Relaxed point defects in HfZrO4 (P21/c)

Each is one defect in a periodic cell, named by the atoms that it adds and removes. Nearby atoms may have rearranged, and its site needn't be the most stable one. Unless it was free, the lattice is the bulk crystal's, which may come from another functional.

Rh in place of one Zr atom (Hf24O96RhZr23, charge +3), relaxed in r2SCAN:
144
Lattice="4.4843 4.8531 -10.7708 -11.6684 4.8531 -0.0116 7.184 4.8531 10.7824" pbc="T T T"
O -2.562 8.227 -9.944
O -5.472 8.806 -9.862
O 1.723 6.323 -8.892
O 4.681 5.773 -8.838
Hf -2.459 7.262 -8.107
Hf 3.352 7.296 -8.054
Rh -5.388 9.706 -8.087
O -6.527 8.344 -7.354
O -0.83 8.236 -7.27
O -3.788 8.784 -7.323
O 2.166 3.905 -7.24
O -5.304 10.604 -6.311
O 0.558 5.785 -6.201
O 3.455 6.332 -6.217
O -2.396 6.356 -6.234
Hf -3.595 4.856 -5.388
Hf 2.234 4.856 -5.38
Zr -0.679 7.28 -5.389
Zr 5.139 7.298 -5.392
Hf -3.596 9.712 -5.388
Zr -6.497 7.262 -5.348
O -1.916 3.93 -4.593
O 3.926 3.928 -4.599
O -4.814 8.249 -4.562
O 6.856 8.208 -4.56
O -1.934 8.783 -4.598
O 3.914 8.773 -4.581
O 1.014 3.38 -4.545
O 1.011 8.24 -4.545
O -3.495 10.657 -3.556
O -3.49 5.814 -3.536
O 2.347 5.803 -3.526
O 5.292 6.325 -3.523
O -6.383 6.362 -3.509
O -0.561 6.356 -3.5
O 2.347 10.669 -3.524
O -0.549 11.211 -3.493
Hf 1.1 2.42 -2.707
Zr -1.796 4.853 -2.695
Zr 4.048 4.859 -2.696
Hf -4.692 7.287 -2.684
Hf 1.12 7.278 -2.691
Hf 6.948 7.273 -2.696
Zr -1.788 9.705 -2.696
Zr 4.039 9.706 -2.69
O 2.792 3.344 -1.882
O -3.03 3.35 -1.891
O -5.937 3.903 -1.864
O -0.101 3.893 -1.855
O -3.03 8.217 -1.886
O 2.798 8.21 -1.888
O 8.627 8.201 -1.887
O -5.943 8.739 -1.854
O 5.731 8.744 -1.856
O -0.097 8.759 -1.851
O 1.223 1.458 -0.828
O -7.518 5.778 -0.791
O -1.674 5.775 -0.798
O 4.157 5.773 -0.805
O -4.605 6.326 -0.845
O 1.227 6.317 -0.839
O 7.053 6.311 -0.835
O -1.674 10.642 -0.812
O 4.163 10.639 -0.799
O 1.221 11.205 -0.819
Zr -2.912 2.426 -0.002
Zr 2.907 2.445 -0.043
Hf 0.004 4.85 -0.002
Hf -5.825 4.85 -0.01
Zr -2.907 7.281 0.007
Zr 2.917 7.281 -0.001
Zr 8.741 7.274 -0.014
Hf -5.841 9.693 -0.001
Hf 0.002 9.711 0.002
Hf 5.846 9.696 -0.001
Zr 2.939 12.115 0.013
Hf 0.005 14.553 -0.003
O -1.195 3.35 0.843
O -4.149 3.921 0.81
O 1.677 3.9 0.821
O 4.613 8.236 0.841
O -1.224 8.25 0.848
O -4.167 8.769 0.808
O 1.674 8.778 0.805
O 7.515 8.769 0.809
O -1.212 13.1 0.836
O -7.094 8.195 0.857
O -5.757 5.801 1.849
O 0.098 5.809 1.85
O 5.936 5.801 1.858
O 3.04 6.347 1.888
O -2.804 6.356 1.892
O 0.123 10.695 1.859
O 5.95 10.666 1.857
O -2.782 11.212 1.886
O 3.051 11.191 1.888
O -8.734 6.212 1.953
Zr -4.047 4.864 2.693
Zr 1.791 4.867 2.696
Hf -6.932 7.282 2.716
Hf -1.121 7.279 2.698
Hf 4.714 7.281 2.694
Zr -4.037 9.707 2.69
Zr 1.802 9.693 2.696
Zr 7.64 9.695 2.698
Hf -1.142 12.131 2.664
O 0.542 3.368 3.504
O -2.357 3.893 3.534
O 3.469 3.865 3.533
O -5.293 8.2 3.495
O 0.554 8.213 3.503
O 6.397 8.203 3.5
O -2.343 8.759 3.533
O 3.494 8.751 3.542
O -6.864 6.313 4.544
O 4.817 6.308 4.543
O -0.982 11.218 4.523
O -3.922 5.79 4.582
O 1.919 5.782 4.587
O -1.021 6.324 4.55
O -3.909 10.643 4.572
O 1.915 10.658 4.571
Hf 3.591 4.849 5.39
Hf -2.253 4.863 5.392
Zr -5.147 7.285 5.406
Zr 0.676 7.278 5.393
Zr 6.5 7.278 5.385
Hf -2.234 9.72 5.381
O 5.267 3.918 6.203
O -3.46 8.249 6.226
O 2.365 8.242 6.231
O -0.565 8.786 6.197
O 3.69 5.799 7.243
O -2.132 10.673 7.235
O 0.795 6.35 7.279
O 6.623 6.343 7.278
Zr 5.381 4.854 8.087
Hf -3.355 7.287 8.088
Hf 2.473 7.281 8.083
Zr -0.454 9.701 8.087
O -1.699 8.234 8.915
O -4.58 8.755 8.936
O 2.582 6.319 9.937
O 5.527 5.777 9.99

Rh in place of one Zr atom (Hf24O96RhZr23, atomic moments summing to 1 μB), relaxed in r2SCAN:
144
Lattice="4.4843 4.8531 -10.7708 -11.6684 4.8531 -0.0116 7.184 4.8531 10.7824" pbc="T T T"
Hf -7.156 9.699 -10.735
O -2.559 8.224 -9.948
O -5.48 8.787 -9.916
O 4.635 5.8 -8.874
O 1.705 6.336 -8.888
Hf -2.489 7.292 -8.091
Hf 3.381 7.268 -8.07
Rh -5.388 9.707 -8.088
O -0.813 8.224 -7.275
O -6.574 8.288 -7.327
O -3.743 8.761 -7.29
O 2.146 3.903 -7.242
O -5.296 10.626 -6.258
O 0.556 5.783 -6.194
O -2.383 6.339 -6.231
O 3.45 6.336 -6.214
Hf -3.595 4.857 -5.393
Hf 2.237 4.858 -5.386
Zr -6.48 7.315 -5.408
Zr -0.685 7.288 -5.39
Zr 5.161 7.264 -5.397
Hf -3.62 9.713 -5.439
O -1.918 3.926 -4.587
O 3.916 3.925 -4.581
O -1.935 8.781 -4.603
O 3.92 8.772 -4.575
O 1.013 3.381 -4.547
O -4.808 8.247 -4.549
O 1.013 8.237 -4.547
O 6.853 8.22 -4.543
O -3.501 10.662 -3.559
O -3.49 5.811 -3.537
O 2.337 5.8 -3.524
O 5.28 6.33 -3.502
O -6.385 6.365 -3.527
O -0.561 6.354 -3.502
O 2.35 10.667 -3.533
O -0.548 11.213 -3.505
Hf 1.12 2.426 -2.696
Zr 4.028 4.843 -2.684
Zr -7.62 4.864 -2.707
Zr -1.796 4.854 -2.696
Hf -4.712 7.28 -2.695
Hf 1.116 7.282 -2.693
Hf 6.947 7.268 -2.687
Zr -1.807 9.715 -2.719
Zr 4.038 9.707 -2.69
O 2.793 3.341 -1.864
O -3.032 3.353 -1.89
O -5.929 3.905 -1.867
O -0.102 3.896 -1.855
O -3.038 8.215 -1.893
O 2.793 8.209 -1.884
O 8.625 8.199 -1.875
O -5.947 8.739 -1.85
O -0.109 8.757 -1.863
O 5.728 8.746 -1.847
O 1.216 1.459 -0.842
O -7.508 5.783 -0.809
O -1.674 5.78 -0.804
O 4.152 5.775 -0.797
O -4.605 6.325 -0.845
O 1.222 6.322 -0.839
O 7.044 6.306 -0.831
O -1.685 10.639 -0.819
O 4.157 10.641 -0.805
O 1.223 11.192 -0.837
Zr -2.907 2.419 -0.002
Hf -5.829 4.849 -0.005
Hf 0.004 4.849 0.002
Zr -8.78 7.245 0.004
Zr -2.912 7.284 -0.005
Zr 2.912 7.28 0.003
Zr 8.734 7.265 0.011
Hf -5.854 9.685 0.006
Hf -0.006 9.716 -0.012
Hf 5.826 9.712 0.007
Zr 2.915 12.149 0.017
O -1.21 3.368 0.84
O -4.149 3.923 0.803
O 1.674 3.909 0.818
O -1.225 8.243 0.839
O 4.604 8.236 0.847
O -4.166 8.772 0.804
O 1.665 8.775 0.802
O 7.501 8.771 0.814
O -1.23 13.09 0.827
O -7.094 8.199 0.855
O 0.108 10.676 1.846
O -5.739 5.804 1.85
O 0.107 5.811 1.852
O 5.934 5.804 1.86
O -8.687 6.271 1.924
O 3.036 6.347 1.891
O -2.795 6.354 1.884
O 5.938 10.667 1.862
O -2.783 11.207 1.893
O 3.05 11.183 1.878
Zr -4.034 4.853 2.691
Zr 1.797 4.851 2.703
Hf -6.971 7.252 2.709
Hf -1.118 7.282 2.691
Hf 4.709 7.278 2.7
Zr -4.038 9.707 2.689
Zr 1.794 9.708 2.688
Zr 7.626 9.707 2.7
Hf -1.105 12.161 2.671
O 0.542 3.376 3.512
O -2.347 3.893 3.529
O 3.484 3.883 3.545
O -5.294 8.206 3.486
O 0.556 8.212 3.5
O 6.387 8.205 3.507
O 3.484 8.748 3.54
O -2.342 8.757 3.531
O -1.013 6.324 4.543
O -0.984 11.214 4.525
O -3.91 5.788 4.578
O 1.927 5.785 4.589
O -6.846 6.322 4.552
O 4.818 6.315 4.552
O -3.91 10.641 4.575
O 1.918 10.65 4.574
Hf -2.234 4.847 5.384
Hf 3.598 4.844 5.403
Zr -5.142 7.294 5.38
Zr 0.68 7.279 5.387
Zr 6.503 7.275 5.395
Hf -2.222 9.728 5.373
O 5.277 3.921 6.209
O 2.37 8.238 6.231
O -3.453 8.254 6.222
O -0.56 8.785 6.188
O -2.129 10.673 7.23
O 3.701 5.802 7.253
O 6.63 6.345 7.285
O 0.799 6.351 7.275
Zr 5.399 4.845 8.109
Hf -3.355 7.293 8.078
Hf 2.477 7.277 8.084
O -1.687 8.23 8.894
O -4.575 8.751 8.937
O 2.579 6.322 9.938
O 5.526 5.778 9.993

Mg in place of one Zr atom (Hf12MgO48Zr11), loosely relaxed in r2SCAN:
72
Lattice="0 -9.7062 0 8.0763 -4.8531 -5.3796 9.4262 0 5.397" pbc="T T T"
Hf 7.998 -14.48 -5.297
O 9.499 -6.039 -4.216
O 8.188 -13.492 -3.565
O 11.17 -13.049 -3.508
O 8.129 -8.834 -3.534
O 11.134 -8.253 -3.494
O 5.289 -8.215 -3.515
O 5.273 -3.339 -3.482
O 8.865 -6.335 -2.878
Hf 6.939 -7.294 -2.791
Hf 6.986 -12.134 -2.7
Hf 12.783 -12.147 -2.673
Zr 4.03 -9.711 -2.651
Zr 9.845 -9.717 -2.674
Hf 12.714 -7.219 -2.666
Mg 9.947 -4.614 -2.642
O 2.83 -6.336 -1.859
O 5.816 -5.783 -1.88
O 8.635 -11.185 -1.85
O 2.762 -11.138 -1.767
O 11.544 -10.67 -1.825
O 5.744 -10.619 -1.847
O 11.589 -5.802 -1.814
O 12.872 -8.26 -0.858
O 7.152 -8.129 -0.892
O 15.808 -13.623 -0.773
O 12.883 -13.084 -0.818
O 15.824 -8.779 -0.796
O 4.219 -8.719 -0.815
O 9.991 -8.731 -0.798
O 1.282 -8.299 -0.811
O 4.154 -3.943 -0.8
O 7.039 -3.351 -0.832
O 9.951 -3.931 -0.742
Zr 14.559 -12.114 0.023
Hf 5.853 -9.686 0.003
Hf 11.663 -9.713 0.016
Zr 14.533 -7.307 -0.002
Hf 5.863 -4.857 -0.005
Hf 11.606 -4.859 -0.038
Zr 2.941 -2.542 0.009
Zr 8.768 -2.468 0.005
Zr 2.949 -7.285 0.075
Zr 8.762 -7.405 0.232
O 16.249 -11.166 0.837
O 7.528 -10.591 0.809
O 16.186 -6.305 0.786
O 1.681 -5.778 0.807
O 7.57 -5.769 0.763
O 13.307 -5.806 0.818
O 4.577 -1.432 0.82
O 10.434 -11.152 0.878
O 13.321 -10.637 0.853
O 10.433 -6.356 0.887
O 4.648 -6.306 0.852
O 5.957 -3.885 1.837
O 5.999 -8.716 1.851
O 11.794 -8.73 1.867
O 11.789 -3.874 1.888
O 8.871 -3.326 1.939
O 8.91 -8.247 1.98
Zr 7.625 -9.794 2.737
Zr 13.476 -4.859 2.652
Zr 7.602 -4.822 2.708
Hf 10.542 -2.405 2.727
Hf 10.627 -7.261 2.776
O 6.387 -6.331 3.519
O 9.323 -5.831 3.537
O 6.377 -1.517 3.497
O 9.328 -0.943 3.591
O 10.652 -3.395 4.564
Hf 9.416 -4.885 5.385

Mg in place of one Zr atom (Hf12MgO48Zr11, charge +2), loosely relaxed in r2SCAN:
72
Lattice="0 -9.7062 0 8.0763 -4.8531 -5.3796 9.4262 0 5.397" pbc="T T T"
O 6.851 -11.176 -4.547
O 9.482 -6.061 -4.243
O 8.198 -13.538 -3.523
O 11.173 -13.045 -3.509
O 8.145 -8.8 -3.527
O 11.136 -8.249 -3.506
O 5.29 -3.354 -3.49
O 8.871 -6.327 -2.945
Hf 6.897 -7.307 -2.783
Hf 6.976 -12.126 -2.681
Hf 12.793 -12.145 -2.674
Zr 9.87 -9.722 -2.673
Hf 12.715 -7.221 -2.673
Zr 4.018 -9.716 -2.649
Mg 9.972 -4.596 -2.626
O 8.636 -11.185 -1.86
O 2.829 -6.336 -1.857
O 5.814 -5.788 -1.875
O 2.762 -11.143 -1.778
O 11.552 -10.671 -1.821
O 5.741 -10.628 -1.846
O 11.576 -5.799 -1.82
O 12.859 -8.257 -0.864
O 7.138 -8.133 -0.891
O 15.796 -13.62 -0.778
O 12.881 -13.088 -0.814
O 15.826 -8.779 -0.788
O 4.21 -8.721 -0.815
O 9.987 -8.728 -0.8
O 1.259 -8.286 -0.791
O 4.177 -3.939 -0.815
O 1.234 -3.391 -0.822
O 7.047 -3.361 -0.832
O 9.958 -3.921 -0.738
Zr 14.553 -12.105 0.023
Hf 5.852 -9.678 -0.001
Hf 11.658 -9.706 0.023
Zr 14.523 -7.31 -0.015
Hf 5.872 -4.868 0.004
Hf 11.606 -4.862 -0.027
Zr 2.987 -2.543 -0.012
Zr 8.771 -2.46 0.01
Hf 17.396 -14.483 0.079
Zr 2.953 -7.279 0.069
Zr 8.75 -7.414 0.237
O 7.529 -10.589 0.801
O 13.323 -10.635 0.849
O 16.169 -6.297 0.796
O 1.683 -5.773 0.81
O 7.572 -5.772 0.771
O 13.3 -5.815 0.816
O 4.586 -1.428 0.823
O 10.434 -11.15 0.883
O 10.429 -6.356 0.887
O 4.649 -6.303 0.857
O 5.956 -3.88 1.837
O 6 -8.712 1.85
O 11.788 -8.732 1.874
O 14.704 -8.222 1.88
O 11.79 -3.873 1.893
O 8.87 -3.323 1.939
O 8.912 -8.251 1.989
Zr 13.48 -4.87 2.648
Zr 7.617 -9.793 2.725
Zr 7.607 -4.823 2.708
Hf 10.542 -2.405 2.73
Hf 10.621 -7.259 2.777
O 6.392 -6.328 3.523
O 9.33 -5.818 3.538
O 6.37 -1.514 3.495
O 9.323 -0.949 3.603
Hf 9.428 -4.876 5.38

Mg in place of one Zr atom (Hf12MgO48Zr11, charge +1, atomic moments summing to 0.9 μB), loosely relaxed in r2SCAN:
72
Lattice="0 -9.7062 0 8.0763 -4.8531 -5.3796 9.4262 0 5.397" pbc="T T T"
O 6.863 -11.193 -4.54
O 9.504 -6.031 -4.232
O 8.208 -13.58 -3.499
O 11.177 -13.034 -3.514
O 8.155 -8.775 -3.52
O 11.125 -8.252 -3.508
O 5.29 -3.359 -3.49
O 8.886 -6.27 -2.965
Hf 6.855 -7.332 -2.784
Hf 6.953 -12.122 -2.668
Hf 12.796 -12.144 -2.669
Zr 9.867 -9.74 -2.675
Hf 12.7 -7.223 -2.673
Zr 3.998 -9.719 -2.643
Mg 10.015 -4.575 -2.621
O 8.631 -11.201 -1.868
O 2.829 -6.344 -1.865
O 5.818 -5.79 -1.883
O 2.753 -11.147 -1.769
O 11.544 -10.674 -1.816
O 5.732 -10.63 -1.847
O 11.561 -5.803 -1.823
O 12.862 -8.259 -0.86
O 7.142 -8.131 -0.895
O 15.796 -13.625 -0.789
O 12.886 -13.089 -0.815
O 15.825 -8.785 -0.784
O 4.214 -8.72 -0.818
O 9.989 -8.725 -0.813
O 1.254 -8.295 -0.776
O 4.18 -3.956 -0.823
O 1.233 -3.389 -0.817
O 7.043 -3.361 -0.832
O 9.952 -3.938 -0.744
Hf 17.375 -14.491 0.049
Zr 14.549 -12.107 0.026
Hf 5.845 -9.684 0.002
Hf 11.652 -9.708 0.023
Zr 14.522 -7.312 -0.025
Hf 5.881 -4.877 0.005
Hf 11.604 -4.87 -0.032
Zr 2.997 -2.579 -0.025
Zr 8.774 -2.472 0.007
Zr 2.956 -7.276 0.066
Zr 8.754 -7.416 0.235
O 7.524 -10.593 0.791
O 16.174 -6.307 0.802
O 1.682 -5.777 0.808
O 7.579 -5.772 0.768
O 13.305 -5.818 0.804
O 4.576 -1.436 0.816
O 10.429 -11.154 0.884
O 13.32 -10.635 0.854
O 10.429 -6.364 0.894
O 4.648 -6.305 0.854
O 5.994 -8.718 1.845
O 5.951 -3.89 1.834
O 11.776 -8.74 1.881
O 14.684 -8.231 1.874
O 11.791 -3.878 1.893
O 8.866 -3.325 1.939
O 8.906 -8.253 1.983
Zr 13.475 -4.88 2.629
Zr 7.607 -9.803 2.706
Zr 7.598 -4.819 2.71
Hf 10.539 -2.42 2.725
Hf 10.616 -7.257 2.782
O 6.392 -6.332 3.526
O 6.364 -1.519 3.487
O 9.326 -5.822 3.551
O 9.312 -0.953 3.6
Hf 9.43 -4.876 5.386

Mg in place of one Zr atom (Hf24MgO96Zr23, charge -2), loosely relaxed in r2SCAN:
144
Lattice="4.4843 4.8531 -10.7708 -11.6684 4.8531 -0.0116 7.184 4.8531 10.7824" pbc="T T T"
Hf -7.139 9.701 -10.702
O -5.503 8.761 -10.001
O -2.559 8.228 -9.945
O 4.562 5.829 -8.934
O 1.673 6.359 -8.881
Zr 0.423 4.87 -8.083
Hf 3.407 7.234 -8.095
Hf -2.514 7.324 -8.067
Mg -5.387 9.703 -8.086
O -6.637 8.207 -7.288
O -0.782 8.201 -7.281
O 2.127 3.902 -7.242
O -3.671 8.729 -7.228
O 0.56 5.781 -6.186
O -2.358 6.308 -6.228
O 3.452 6.331 -6.217
O -5.273 10.65 -6.171
Zr -6.48 7.345 -5.464
Hf -3.637 9.711 -5.471
Hf -3.59 4.856 -5.396
Hf 2.24 4.857 -5.394
Zr 5.194 7.223 -5.4
Zr -0.687 7.292 -5.39
Hf 2.27 9.684 -5.393
O -1.917 3.918 -4.579
O 3.914 3.929 -4.573
O -1.916 8.773 -4.588
O 3.922 8.777 -4.569
O 1.018 3.382 -4.547
O -4.81 8.238 -4.54
O 1.021 8.231 -4.549
O 6.852 8.245 -4.522
O -3.489 5.806 -3.537
O 2.334 5.803 -3.527
O -0.557 6.346 -3.502
O -6.387 6.351 -3.518
O 5.269 6.351 -3.471
O -3.496 10.668 -3.535
O 2.349 10.661 -3.541
O -0.552 11.201 -3.51
Hf 1.138 2.431 -2.683
Zr 4.021 4.838 -2.68
Zr -7.613 4.867 -2.711
Zr -1.796 4.853 -2.695
Hf -4.73 7.275 -2.708
Hf 1.115 7.283 -2.695
Hf 6.952 7.273 -2.677
Zr -1.823 9.719 -2.729
Zr 4.038 9.706 -2.69
O -3.035 3.361 -1.889
O 2.795 3.355 -1.873
O -5.926 3.902 -1.864
O -0.103 3.9 -1.854
O -3.043 8.209 -1.897
O 2.79 8.207 -1.882
O 8.628 8.211 -1.87
O -5.943 8.747 -1.854
O -0.112 8.745 -1.866
O 5.728 8.752 -1.838
O 1.217 1.468 -0.85
O 1.224 11.167 -0.858
O -7.506 5.777 -0.819
O -1.674 5.788 -0.812
O 4.153 5.785 -0.794
O -4.61 6.323 -0.844
O 1.22 6.324 -0.839
O 7.045 6.316 -0.824
O -1.689 10.637 -0.814
O 4.155 10.635 -0.811
Zr -2.905 2.413 -0.001
Hf -5.833 4.849 0.003
Hf -0.002 4.85 0.005
Hf 5.817 4.839 0.016
Zr -2.92 7.287 -0.017
Zr 2.911 7.281 0.007
Zr 8.736 7.273 0.026
Hf -0.01 9.716 -0.027
Hf 5.806 9.728 0.014
Zr 2.883 12.188 0.021
Zr -8.781 7.214 0.062
O -1.235 3.398 0.837
O -4.153 3.924 0.795
O 1.665 3.924 0.812
O -7.064 8.232 0.837
O -1.226 8.236 0.832
O -4.159 8.776 0.8
O 1.662 8.771 0.804
O 7.496 8.776 0.818
O -1.241 13.084 0.829
O 4.599 8.234 0.854
O 0.098 10.659 1.836
O -5.719 5.803 1.851
O 0.113 5.815 1.853
O 5.933 5.811 1.863
O 3.037 6.345 1.894
O -8.623 6.351 1.885
O -2.79 6.351 1.875
O 5.933 10.659 1.864
O -2.8 11.199 1.889
O 3.045 11.185 1.879
Zr -4.015 4.836 2.691
Zr 1.803 4.833 2.708
Hf -6.994 7.239 2.685
Hf -1.117 7.281 2.684
Hf 4.709 7.278 2.707
Zr -4.038 9.706 2.69
Zr 1.789 9.725 2.684
Hf -1.082 12.173 2.695
O 0.548 3.373 3.512
O -2.34 3.9 3.528
O -5.276 8.213 3.491
O 0.555 8.214 3.497
O 6.382 8.208 3.516
O -2.341 8.748 3.528
O 3.479 8.744 3.539
O 3.494 3.9 3.556
O -1.008 6.325 4.538
O -1.013 11.181 4.542
O -3.904 5.782 4.573
O 1.931 5.789 4.587
O -6.836 6.328 4.55
O 4.818 6.323 4.559
O -3.917 10.637 4.58
O 1.926 10.634 4.58
Hf 3.603 4.843 5.418
Zr -5.144 7.286 5.365
Zr 0.682 7.278 5.383
Zr 6.512 7.272 5.408
Hf -2.224 9.721 5.376
O 5.281 3.922 6.205
O -3.453 8.244 6.215
O 2.372 8.234 6.231
O -0.561 8.774 6.185
O -2.134 10.665 7.234
O 3.704 5.813 7.258
O 6.635 6.35 7.288
O 0.803 6.352 7.273
Zr 5.416 4.839 8.12
Hf -3.361 7.286 8.068
Hf 2.478 7.275 8.087
O -1.677 8.209 8.863
O -4.58 8.743 8.915
O 2.571 6.327 9.94
O 5.508 5.785 9.98

Ti in place of one Hf atom (Hf11O48TiZr12, charge -2, atomic moments summing to 1.7 μB), loosely relaxed in r2SCAN:
72
Lattice="0 -9.7062 0 8.0763 -4.8531 -5.3796 9.4262 0 5.397" pbc="T T T"
O 6.84 -11.152 -4.53
O 6.838 -6.354 -4.491
O 8.174 -13.553 -3.467
O 11.116 -13.064 -3.482
O 8.19 -8.752 -3.525
O 5.278 -8.22 -3.5
O 11.132 -8.235 -3.486
O 5.271 -3.348 -3.484
Zr 9.799 -4.853 -2.762
Hf 6.961 -12.144 -2.69
Zr 4.063 -9.718 -2.682
Zr 9.883 -9.711 -2.678
Hf 6.946 -7.281 -2.688
Hf 12.781 -7.276 -2.66
O 8.625 -11.182 -1.866
O 8.621 -6.357 -1.874
O 5.73 -10.652 -1.832
O 11.566 -10.662 -1.843
O 5.726 -5.815 -1.843
O 11.563 -5.822 -1.845
O 15.762 -13.585 -0.806
O 12.872 -13.077 -0.839
O 4.165 -8.783 -0.79
O 10.003 -8.77 -0.796
O 15.841 -8.765 -0.799
O 7.068 -8.246 -0.817
O 12.905 -8.242 -0.822
O 4.169 -3.928 -0.814
O 9.983 -3.919 -0.799
O 7.049 -3.378 -0.818
Zr 14.599 -12.156 0.004
Hf 5.863 -9.715 0.046
Hf 11.694 -9.703 0.014
Zr 2.877 -7.331 0.005
Zr 8.753 -7.28 0.008
Zr 14.632 -7.227 0.012
Hf 0.002 -4.854 0.001
Hf 5.812 -4.856 0.005
Hf 11.643 -4.848 -0.027
Zr 2.905 -2.405 0.014
Zr 8.752 -2.428 0.008
O 10.456 -11.184 0.835
O 7.523 -10.643 0.817
O 13.335 -10.633 0.832
O 4.602 -6.318 0.841
O 10.439 -6.315 0.837
O 1.667 -5.795 0.817
O 7.504 -5.79 0.814
O 13.344 -5.777 0.807
O 1.742 -0.974 0.824
O 4.633 -1.484 0.856
O 11.776 -3.908 1.85
O 5.941 -8.739 1.862
O 11.777 -8.747 1.862
O 8.883 -8.203 1.891
O 5.939 -3.898 1.861
O 8.882 -3.381 1.883
Hf 4.724 -7.286 2.678
Hf 10.557 -7.282 2.708
Zr 7.622 -4.85 2.695
Zr 13.443 -4.843 2.7
Hf 10.546 -2.418 2.707
Zr 7.705 -9.708 2.78
O 12.235 -11.213 3.503
O 6.372 -6.325 3.504
O 12.226 -6.341 3.516
O 9.314 -5.81 3.545
O 6.388 -1.496 3.499
O 9.332 -1.01 3.482
O 10.671 -8.208 4.514
O 10.665 -3.409 4.548
Ti 9.424 -0.003 5.393

Ti in place of one Hf atom (Hf11O48TiZr12, charge -4), loosely relaxed in r2SCAN:
72
Lattice="0 -9.7062 0 8.0763 -4.8531 -5.3796 9.4262 0 5.397" pbc="T T T"
O 6.811 -11.07 -4.49
O 7.026 -6.298 -4.379
O 8.17 -13.555 -3.506
O 11.095 -13.059 -3.484
O 8.196 -8.77 -3.516
O 11.092 -8.254 -3.536
O 5.248 -3.338 -3.453
Zr 9.748 -4.864 -2.797
Hf 6.957 -12.154 -2.728
Zr 4.137 -9.693 -2.698
Zr 9.891 -9.741 -2.688
Hf 6.928 -7.333 -2.667
Hf 12.741 -7.326 -2.641
O 8.637 -11.2 -1.881
O 11.578 -10.641 -1.854
O 8.623 -6.366 -1.863
O 11.521 -5.848 -1.868
O 5.768 -10.645 -1.823
O 5.717 -5.849 -1.83
O 12.824 -13.075 -0.838
O 4.192 -8.776 -0.792
O 10.008 -8.764 -0.811
O 15.892 -8.709 -0.834
O 1.25 -8.274 -0.827
O 7.086 -8.265 -0.782
O 12.915 -8.228 -0.824
O 9.962 -3.96 -0.823
O 4.159 -3.948 -0.822
O 7.042 -3.384 -0.836
O 15.948 -13.401 -0.542
Zr 14.797 -7.047 -0.091
Hf 11.631 -4.878 -0.052
Zr 8.749 -12.119 0.021
Zr 14.573 -12.14 -0.029
Hf 11.723 -9.663 0.01
Zr 2.885 -7.355 -0.023
Zr 8.764 -7.287 0.028
Hf 0.001 -4.851 0
Hf 5.812 -4.854 -0.008
Zr 2.901 -2.383 -0.012
Hf 5.906 -9.751 0.112
O 10.499 -11.216 0.775
O 7.554 -10.668 0.815
O 13.336 -10.6 0.824
O 4.592 -6.312 0.838
O 1.665 -5.803 0.799
O 7.509 -5.778 0.805
O 13.397 -5.74 0.757
O 4.619 -1.505 0.832
O 1.724 -0.946 0.769
O 10.468 -6.342 0.874
O 11.797 -3.953 1.821
O 5.93 -3.911 1.843
O 11.762 -8.771 1.885
O 5.894 -8.718 1.85
O 8.842 -8.207 1.899
O 14.712 -8.197 1.86
O 8.92 -3.405 1.862
Hf 10.505 -7.365 2.747
Hf 4.722 -7.304 2.666
Zr 13.453 -4.866 2.682
Zr 7.626 -4.837 2.697
Hf 10.611 -2.429 2.653
Zr 7.701 -9.718 2.999
O 6.293 -1.482 3.332
O 9.508 -1.027 3.43
O 12.314 -11.251 3.464
O 12.21 -6.368 3.497
O 6.346 -6.272 3.49
O 9.296 -5.842 3.563
O 10.691 -3.428 4.518
Ti 9.256 -0.124 5.228

Ti in place of one Hf atom (Hf11O48TiZr12, charge -3, atomic moments summing to 0.9 μB), loosely relaxed in r2SCAN:
72
Lattice="0 -9.7062 0 8.0763 -4.8531 -5.3796 9.4262 0 5.397" pbc="T T T"
O 6.825 -11.104 -4.505
O 7.005 -6.302 -4.374
O 8.166 -13.559 -3.517
O 11.103 -13.068 -3.482
O 8.187 -8.776 -3.514
O 11.088 -8.254 -3.537
O 5.269 -3.344 -3.475
Zr 9.751 -4.87 -2.782
Hf 6.963 -12.15 -2.707
Zr 4.115 -9.674 -2.692
Zr 9.889 -9.734 -2.685
Hf 6.924 -7.336 -2.663
Hf 12.731 -7.336 -2.641
O 8.638 -11.203 -1.877
O 11.579 -10.65 -1.852
O 8.62 -6.364 -1.856
O 11.524 -5.847 -1.863
O 5.763 -10.64 -1.826
O 5.714 -5.843 -1.832
O 15.849 -13.43 -0.754
O 12.875 -13.087 -0.846
O 4.188 -8.78 -0.782
O 10.015 -8.765 -0.811
O 15.882 -8.718 -0.827
O 7.084 -8.263 -0.777
O 12.917 -8.232 -0.821
O 4.165 -3.941 -0.823
O 9.981 -3.946 -0.814
O 7.048 -3.391 -0.833
Zr 14.789 -7.055 -0.09
Zr 8.756 -12.128 0.011
Zr 14.584 -12.117 0.004
Hf 11.722 -9.665 0.009
Zr 2.866 -7.351 -0.01
Zr 8.763 -7.289 0.029
Hf 5.81 -4.859 -0.003
Hf 11.644 -4.878 -0.048
Hf 0.01 -4.843 -0.007
Zr 2.905 -2.377 -0.012
Hf 5.887 -9.744 0.1
O 10.487 -11.208 0.785
O 7.545 -10.667 0.827
O 13.34 -10.613 0.836
O 4.598 -6.33 0.835
O 1.665 -5.8 0.803
O 7.513 -5.779 0.814
O 13.395 -5.745 0.767
O 4.617 -1.501 0.839
O 1.714 -0.944 0.782
O 10.467 -6.337 0.868
O 11.797 -3.936 1.824
O 11.768 -8.763 1.878
O 5.939 -8.741 1.88
O 8.866 -8.217 1.892
O 14.71 -8.197 1.864
O 5.923 -3.924 1.852
O 8.902 -3.38 1.88
Hf 4.726 -7.303 2.668
Hf 10.517 -7.347 2.744
Zr 13.45 -4.869 2.69
Zr 7.628 -4.837 2.696
Hf 10.61 -2.418 2.659
Zr 7.711 -9.782 2.919
O 6.291 -1.494 3.33
O 9.515 -10.673 3.431
O 12.305 -11.241 3.472
O 12.218 -6.363 3.503
O 6.353 -6.297 3.502
O 9.301 -5.826 3.552
O 10.681 -3.411 4.524
O 10.661 -8.252 4.563
Ti 9.272 -0.101 5.297
